Relaxed structures from a DFT study of these cases:
- cleavage on the (110) plane of GaAs (F-43m)
- the (110) surface of GaAs (F-43m); cut between atomic planes 2.00 Å apart, with Ga and As outermost on both sides

They can include metastable forms, forms that only their symmetry keeps from distorting, and reference structures, such as a clean host or a free molecule. Many lattices were held, and may come from another functional. Learned potentials proposed many of the starting structures, and made any amorphous part.

A slab (9 As and 9 Ga atoms), relaxed in r2SCAN with the first 6 atoms held:
18
Lattice="4.0093 0 0 0 5.67 0 0 0 28.5" pbc="T T F"
Ga 0 0 12.264
As 2.005 1.417 12.264
Ga 2.005 2.835 14.269
As 0 4.252 14.269
Ga 0 0 16.273
As 2.005 1.418 16.273
As 0.032 4.421 6.018
Ga 2.036 3.237 6.694
Ga 0.03 5.644 8.17
As 2.034 1.402 8.271
As 0.021 4.272 10.24
Ga 2.027 2.849 10.28
Ga 1.981 2.851 18.258
As 3.988 4.275 18.297
As 1.978 1.404 20.263
Ga 3.983 5.651 20.364
Ga 1.972 3.243 21.833
As 3.978 4.424 22.514

The crystal (GaAs), relaxed in PBEsol with the lattice free:
{"group": "F-43m", "cell": {"a": 5.662}, "sites": [["As", "4c", 0.25, 0.25, 0.25], ["Ga", "4a", 0, 0, 0]]}
